Relaxed point defects in Sr2Ti3O8 (C2/m)

Each is one defect in a periodic cell, named by the atoms that it adds and removes. Nearby atoms may have rearranged, and its site needn't be the most stable one. Unless it was free, the lattice is the bulk crystal's, which may come from another functional.

Si in place of one O atom (O39SiSr10Ti15, charge -2), loosely relaxed in r2SCAN:
65
Lattice="-7.6231 -3.0688 4.8002 2.3367 -3.0688 9.6205 -5.861 9.2065 -0.0067" pbc="T T T"
O -1.35 1.34 0.497
O -5.425 2.983 1.929
O -5.505 6.032 2.339
Ti -6.857 4.736 2.415
Ti -6.606 7.651 2.422
O -2.202 3.11 2.525
O -8.054 6.092 2.557
O -2.106 -0.013 2.865
Sr -4.129 3.001 3.998
Sr -10.029 6.137 3.985
O -6.327 -1.681 4.079
O -0.493 -1.359 4.349
O -6.354 1.672 4.266
O -6.311 4.343 4.262
Ti -1.81 -0.015 4.809
Ti -7.648 3.096 4.853
O -3.06 4.763 5.216
O -3.194 1.256 5.334
O -9.008 1.777 5.335
O -3.123 -1.383 5.411
O -8.964 4.457 5.37
Sr -5.293 6.062 5.526
Sr -5.36 -0.096 5.674
Sr -11.223 3.18 5.673
Si -6.516 -3.074 6.654
O -1.354 0.054 6.717
O -7.172 3.148 6.686
O -7.218 6.171 7.047
O -7.291 0.102 7.058
Ti -2.66 4.485 7.134
Ti -8.38 -1.502 7.219
Ti -8.634 1.407 7.193
Ti -2.663 1.599 7.179
Ti -2.64 -1.639 7.264
O -3.925 3.05 7.271
Ti -8.48 4.704 7.255
O -3.926 6.089 7.526
O -3.793 -3.052 7.63
O -3.904 0.011 7.718
O -9.74 3.117 7.655
Sr 0.027 0.058 8.774
Sr -5.858 3.035 8.757
O -8.04 1.733 9.033
O -8.133 -1.693 9.137
O -2.113 -1.264 9.107
O -2.189 1.41 9.068
O -7.977 4.39 9.08
Sr -5.966 -3.044 9.347
Ti -3.712 6.126 9.476
Ti -3.463 0.047 9.642
Ti -9.364 3.034 9.591
O -10.702 4.316 10.075
O -4.875 4.782 10.13
O -4.852 -1.208 10.156
O -4.813 1.386 10.16
Sr -1.172 -3.048 10.442
Sr -7.05 0.072 10.399
O -8.944 3.058 11.471
O -9.049 -0.059 11.727
O -3.177 -3.033 11.77
Ti -4.383 -4.499 11.941
O -5.687 -3.06 12.003
Ti -4.397 -1.552 12.023
O -5.721 -0.02 12.487
O -9.804 1.667 13.68

Si in place of one O atom (O39SiSr10Ti15), loosely relaxed in r2SCAN:
65
Lattice="-7.6231 -3.0688 4.8002 2.3367 -3.0688 9.6205 -5.861 9.2065 -0.0067" pbc="T T T"
O -1.351 1.35 0.529
O -5.455 3.101 1.945
O -5.461 6.176 2.295
Ti -6.675 4.703 2.44
Ti -6.735 7.595 2.396
O -2.156 3.064 2.545
O -7.963 6.119 2.502
O -2.249 -0.011 2.912
Sr -9.959 6.065 3.769
Sr -4.101 2.986 4.01
O -6.353 -1.717 4.203
O -6.288 1.661 4.212
O -0.545 -1.363 4.315
O -6.237 4.359 4.253
Ti -1.756 0.083 4.775
Ti -7.636 3.043 4.789
O -8.838 4.422 5.225
O -3.122 4.78 5.295
O -3.178 1.206 5.356
O -8.951 1.744 5.36
O -3.315 -1.69 5.606
Sr -11.109 3.172 5.628
Sr -5.304 6.104 5.587
Sr -5.33 -0.055 5.684
Si -4.237 -2.787 6.698
O -1.331 0.063 6.715
O -7.162 3.006 6.705
O -7.351 -3.083 6.778
Ti -8.533 -1.461 7.133
O -7.286 -0.05 7.094
Ti -2.668 4.476 7.149
Ti -8.533 1.423 7.23
Ti -8.314 4.608 7.213
O -7.134 6.099 7.218
Ti -2.662 1.594 7.253
O -3.911 3.078 7.308
Ti -2.334 -1.55 7.391
O -9.753 3.03 7.654
O -3.986 6.134 7.679
O -3.913 0.2 7.761
Sr 0.06 0.071 8.822
Sr -5.831 3.049 8.805
Sr -6.006 -3.043 8.977
O -8.132 -1.718 9.114
O -2.14 1.409 9.084
O -8.055 1.734 9.066
O -8.091 4.401 9.082
O -2.116 -1.254 9.203
Ti -3.536 6.102 9.537
Ti -3.545 0.074 9.648
Ti -9.453 3.066 9.563
O -4.837 -1.28 10.121
O -10.779 4.373 10.091
O -4.868 4.798 10.145
O -4.832 1.373 10.184
Sr -1.185 -3.09 10.411
Sr -7.037 0.036 10.421
O -9.051 3.092 11.478
O -3.183 -3.099 11.794
O -9.024 0.05 11.815
Ti -4.422 -4.507 11.976
Ti -4.406 -1.617 12.006
O -5.685 -3.051 12.064
O -5.68 -0.025 12.483
O -9.855 1.735 13.826

Si in place of one O atom (O39SiSr10Ti15, charge +2), relaxed in r2SCAN:
65
Lattice="-7.6231 -3.0688 4.8002 2.3367 -3.0688 9.6205 -5.861 9.2065 -0.0067" pbc="T T T"
O -1.312 1.36 0.513
O -5.499 3.067 1.971
O -5.48 6.139 2.31
Ti -6.718 4.674 2.426
O -7.973 6.133 2.422
Ti -6.728 7.566 2.364
O -2.173 3.091 2.489
O -2.226 0.017 2.898
Sr -9.971 6.162 3.615
Sr -4.08 2.971 4.007
O -6.317 -1.72 4.177
O -0.521 -1.364 4.274
O -6.295 1.652 4.258
O -6.324 4.389 4.288
Ti -7.494 2.931 4.728
Ti -1.707 0.057 4.755
Ti -13.425 6.118 4.771
O -3.188 4.776 5.292
O -3.153 1.178 5.379
O -8.968 1.904 5.376
O -3.239 -1.67 5.602
Sr -11.166 3.156 5.646
O -9.218 4.854 5.644
Sr -5.351 6.12 5.613
Sr -5.307 -0.103 5.69
Si -4.09 -2.972 6.391
O -1.278 -0.02 6.721
O -7.154 3.159 6.707
O -7.315 -3.051 6.75
Ti -8.541 -1.461 7.118
O -7.302 -0.004 7.053
Ti -8.554 1.418 7.24
Ti -2.676 1.65 7.209
Ti -2.704 4.516 7.154
O -3.939 3.023 7.315
O -7.113 6.138 7.334
Ti -2.306 -1.49 7.412
Ti -8.224 4.588 7.366
O -3.846 -0.057 7.748
O -9.745 3.12 7.677
O -3.959 6.135 7.67
Sr -5.94 -3.062 8.849
Sr 0.079 0.131 8.878
Sr -5.823 3.032 8.865
O -8.105 1.702 9.048
O -8.103 -1.729 9.089
O -2.207 1.411 9.074
O -2.08 -1.239 9.233
O -8.059 4.352 9.193
Ti -3.502 0.087 9.626
Ti -9.513 3.035 9.565
O -4.838 -1.335 10.129
O -10.8 4.379 10.099
O -4.814 4.802 10.133
O -4.846 1.316 10.176
Sr -1.142 -3.079 10.397
Sr -7.055 0.004 10.427
O -9.105 3.001 11.461
O -3.188 -3.11 11.774
O -9.075 -0.001 11.78
Ti -4.354 -1.683 11.899
Ti -4.52 -4.538 11.978
O -5.682 -3.053 12.11
O -5.736 0.058 12.548
O -9.834 1.727 13.8

Si in place of one O atom (O39SiSr10Ti15, charge +4), loosely relaxed in r2SCAN:
65
Lattice="-7.6231 -3.0688 4.8002 2.3367 -3.0688 9.6205 -5.861 9.2065 -0.0067" pbc="T T T"
O -1.386 1.415 0.555
O -5.403 3.126 1.95
O -5.466 6.162 2.404
Ti -6.718 7.609 2.362
Ti -6.732 4.778 2.479
O -7.97 6.204 2.551
O -2.06 0.002 2.884
O -2.036 2.971 3.285
Sr -9.955 6.048 3.957
Sr -4.389 3.163 4.098
O -6.296 -1.801 4.238
O -0.338 -1.223 4.288
O -6.382 1.696 4.261
O -6.457 4.427 4.323
Si -1.694 2.243 4.741
Ti -1.837 -0.303 4.806
Ti -7.765 2.996 4.778
O -3.08 1.366 5.141
O -3.161 4.878 5.274
O -3.197 -1.401 5.355
O -9.021 4.329 5.38
O -9.01 1.627 5.465
Sr -5.369 -0.05 5.595
Sr -5.302 6.196 5.59
Sr -11.174 3.023 5.732
O -7.182 -2.99 6.738
O -1.455 -0.034 6.69
O -7.214 2.969 6.731
Ti -8.43 -1.575 7.023
Ti -2.692 4.532 7.007
O -7.267 6.145 7.036
O -7.278 -0.067 7.139
Ti -8.523 4.686 7.193
Ti -2.628 -1.675 7.276
Ti -8.366 1.512 7.281
Ti -2.766 1.475 7.284
O -3.839 3.038 7.275
O -3.881 -3.097 7.393
O -3.956 0.098 7.679
O -9.725 3.049 7.715
O -3.922 6.044 7.657
Sr 0.041 0.03 8.687
Sr -5.769 -3.055 8.845
Sr -5.772 3.161 8.759
O -2.102 1.415 8.971
O -2.176 -1.287 9.06
O -7.938 1.804 9.119
O -8.017 4.444 9.055
Ti -9.289 3.14 9.585
Ti -3.459 0.042 9.743
O -4.766 -1.275 10.145
O -10.639 4.432 10.149
O -4.699 1.45 10.178
O -4.782 4.828 10.182
Sr -1.189 -3.04 10.445
Sr -6.739 0.171 10.379
O -9.113 -0.091 11.049
O -8.986 3.008 11.518
O -3.133 -3.075 11.911
Ti -4.343 -4.518 11.976
Ti -4.409 -1.669 12.044
O -5.627 -3.087 12.082
O -5.734 -0.038 12.509
O -9.787 1.616 13.785
Ti -11.002 2.926 14.282

Si in place of one O atom (O39SiSr10Ti15, charge -1, atomic moments summing to 0.5 μB), loosely relaxed in r2SCAN:
65
Lattice="-7.6231 -3.0688 4.8002 2.3367 -3.0688 9.6205 -5.861 9.2065 -0.0067" pbc="T T T"
O -1.339 1.339 0.516
O -5.416 3.041 1.908
O -5.484 6.151 2.276
Ti -6.745 4.699 2.419
Ti -6.701 7.602 2.426
O -2.129 3.064 2.513
O -7.98 6.1 2.535
O -2.248 0.024 2.877
Sr -9.935 6.134 3.946
Sr -4.07 3.047 3.957
O -6.352 -1.699 4.221
O -6.249 1.657 4.207
O -6.228 4.349 4.244
O -0.537 -1.371 4.298
Ti -1.908 0.056 4.759
Ti -7.578 3.008 4.809
O -8.836 4.368 5.244
O -3.09 -1.307 5.312
O -8.915 1.707 5.331
O -3.067 4.762 5.342
O -3.154 1.361 5.37
Sr -11.103 3.151 5.643
Sr -5.284 6.069 5.589
Sr -5.282 -0.055 5.693
O -1.327 0.113 6.695
O -7.135 2.976 6.69
O -7.35 -3.096 6.793
Si -4.435 -3.037 7.077
O -7.248 -0.05 7.081
O -7.211 6.14 7.092
Ti -2.488 -1.562 7.224
Ti -8.491 -1.459 7.199
Ti -8.5 1.418 7.21
Ti -2.62 4.507 7.212
Ti -8.402 4.651 7.183
Ti -2.607 1.626 7.251
O -3.858 3.105 7.387
O -3.884 0.191 7.726
O -9.752 2.918 7.677
O -3.968 6.114 7.686
Sr 0.06 0.029 8.789
Sr -5.832 3.039 8.798
O -8.15 -1.674 9.08
O -2.15 -1.294 9.07
O -2.116 1.382 9.103
O -8.01 1.725 9.07
O -8.06 4.385 9.054
Sr -6.142 -3.063 9.286
Ti -3.496 0.048 9.617
Ti -9.4 3.047 9.573
Ti -3.581 6.117 9.57
O -4.822 -1.271 10.12
O -10.739 4.327 10.121
O -4.876 4.793 10.144
O -4.813 1.364 10.172
Sr -1.182 -3.068 10.379
Sr -7.041 0.045 10.425
O -8.985 3.101 11.526
O -3.154 -3.099 11.793
O -8.973 0.056 11.884
Ti -4.363 -4.524 11.995
O -5.662 -3.056 12.024
Ti -4.371 -1.6 11.988
O -5.643 -0.034 12.469
O -9.825 1.766 13.877

Si in place of one O atom (O39SiSr10Ti15, charge +1, atomic moments summing to 0.6 μB), loosely relaxed in r2SCAN:
65
Lattice="-7.6231 -3.0688 4.8002 2.3367 -3.0688 9.6205 -5.861 9.2065 -0.0067" pbc="T T T"
O -1.51 1.265 0.529
O -5.425 3.119 1.937
O -5.555 6.116 2.209
Ti -0.971 1.654 2.403
Ti -6.7 4.597 2.38
Ti -6.888 7.456 2.428
O -2.18 3.115 2.527
O -8.042 6.052 2.577
O -2.1 -0.013 2.841
Sr -4.098 3.086 4.029
Sr -9.948 6.13 3.992
O -0.375 -1.316 4.167
O -6.318 4.401 4.248
O -6.319 1.773 4.305
O -6.429 -1.879 4.555
Ti -1.736 0.003 4.835
Ti -7.676 3.115 4.807
O -3.026 1.33 5.296
O -9.019 1.803 5.334
O -3.082 4.836 5.317
O -3.019 -1.355 5.354
O -8.965 4.458 5.384
Sr -5.295 6.144 5.496
Sr -5.228 0.093 5.597
Sr -11.193 3.141 5.618
Si -6.359 -2.632 6.106
O -1.283 0.055 6.702
O -7.242 3.083 6.72
O -7.299 0.109 6.949
O -7.183 6.136 7.042
Ti -2.563 -1.674 7.24
Ti -8.527 1.449 7.155
Ti -2.642 1.589 7.225
Ti -2.609 4.458 7.172
O -3.894 3.025 7.256
Ti -8.455 4.676 7.257
O -4.009 6.223 7.532
O -3.752 -3.055 7.574
O -3.883 0.048 7.684
O -9.807 3.156 7.726
Sr -5.858 2.946 8.735
Sr -0.01 0.04 8.836
Sr -5.796 -3.052 8.95
O -7.999 -1.737 8.977
O -2.143 -1.298 9.076
O -2.197 1.372 9.077
O -8.073 1.698 9.071
O -7.979 4.352 9.095
Ti -4.033 6.002 9.394
Ti -3.501 -0.003 9.62
Ti -9.33 3.025 9.589
O -4.875 1.273 10.148
O -4.75 -1.377 10.223
O -10.633 4.459 10.206
O -5.071 4.711 10.176
Sr -7.048 -0.04 10.428
Sr -1.361 -3.075 10.519
O -9.012 3.076 11.596
O -8.993 0.014 11.878
Ti -4.445 -4.593 12.009
O -3.165 -3.145 12.126
Ti -4.43 -1.679 12.112
O -5.668 -3.084 12.193
O -5.696 -0.036 12.499
O -10.047 1.695 13.818

Si in place of one O atom (O39SiSr10Ti15, charge +3, atomic moments summing to 0.9 μB), loosely relaxed in r2SCAN:
65
Lattice="-7.6231 -3.0688 4.8002 2.3367 -3.0688 9.6205 -5.861 9.2065 -0.0067" pbc="T T T"
O -1.395 1.315 0.47
O -5.299 2.967 1.859
Ti -0.955 1.628 2.157
O -5.413 6.278 2.423
Ti -6.621 7.74 2.386
O -2.146 3.115 2.462
Ti -6.749 4.895 2.498
O -7.942 6.241 2.723
O -2.096 0.213 2.93
Sr -4.051 3.093 3.999
Sr -10.013 6.053 3.974
O -6.447 -1.708 4.18
O -6.23 1.722 4.203
O -6.23 4.395 4.252
O -0.261 -0.883 4.64
Ti -2.13 -0.119 4.768
Ti -7.566 3.018 4.778
O -3.265 -1.356 5.298
O -3.066 1.341 5.339
O -8.823 1.685 5.341
O -8.902 4.338 5.274
O -3.024 4.8 5.302
Sr -5.247 6.149 5.525
Sr -5.44 -0.016 5.656
Sr -11.144 3.053 5.659
O -7.217 -2.918 6.738
O -1.35 -0.066 6.733
O -7.141 3.079 6.7
O -7.201 6.144 6.994
Ti -8.387 4.614 7.097
Ti -2.646 4.566 7.107
O -3.804 -3.131 7.185
Ti -8.465 1.432 7.241
Ti -2.639 1.738 7.233
Ti -2.598 -1.73 7.281
O -7.262 -0.095 7.254
O -3.883 3.075 7.302
O -9.711 3.066 7.631
O -3.93 0.023 7.663
O -3.947 5.951 7.656
Sr -5.588 -2.978 8.598
Sr -5.805 3.149 8.79
Sr -0.127 0.021 9.05
O -2.201 1.372 9.047
O -8.026 4.44 9.012
O -2.258 -1.396 9.053
O -8.011 1.787 9.057
Ti -3.614 0.103 9.504
Ti -9.355 3.145 9.527
Ti -3.475 6.009 9.563
O -10.712 4.388 10.001
O -4.864 -1.233 10.12
O -4.751 1.454 10.216
O -4.918 4.837 10.25
Sr -6.988 0.131 10.419
Sr -1.324 -3.108 10.523
Si -7.439 -2.912 10.804
O -9.054 3.154 11.529
O -6.354 -3.653 11.817
O -3.482 -3.074 11.766
O -8.997 0.017 11.842
Ti -4.54 -4.59 11.936
Ti -4.222 -1.325 11.932
O -5.593 0.042 12.452
O -9.799 1.708 13.898
